Relaxed crystal structures

NiPtTe3 (R-3m), relaxed in r2SCAN+rVV10:
{"group": "R-3m", "cell": {"a": 3.952, "c": 50.892}, "sites": [["Ni", "6c", 0, 0, 0.1563], ["Pt", "6c", 0, 0, 0.0534], ["Te", "6c", 0, 0, 0.252], ["Te", "6c", 0, 0, 0.3595], ["Te", "6c", 0, 0, 0.4683]]}

BaHfTe3 (P63/mmc), relaxed in r2SCAN+rVV10:
{"group": "P6_3/mmc", "cell": {"a": 7.737, "c": 6.596}, "sites": [["Ba", "2d", "1/3", "2/3", 0.75], ["Hf", "2a", 0, 0, 0], ["Te", "6h", 0.175, 0.35, 0.25]]}

BaTiTe3 (Pnma), relaxed in r2SCAN+rVV10:
{"group": "Pnma", "cell": {"a": 9.48, "b": 4.187, "c": 15.875}, "sites": [["Ba", "4c", 0.4298, 0.25, 0.8273], ["Ti", "4c", 0.1606, 0.25, 0.057], ["Te", "4c", 0.2844, 0.25, 0.2097], ["Te", "4c", 0.1684, 0.25, 0.4963], ["Te", "4c", 0.0253, 0.25, 0.8968]]}

BaZrTe3 (Cmcm), relaxed in r2SCAN+rVV10:
{"group": "Cmcm", "cell": {"a": 4.285, "b": 14.22, "c": 11.036}, "sites": [["Ba", "4c", 0, 0.2554, 0.25], ["Zr", "4a", 0, 0, 0], ["Te", "4c", 0, 0.9465, 0.25], ["Te", "8f", 0, 0.6359, 0.0469]]}
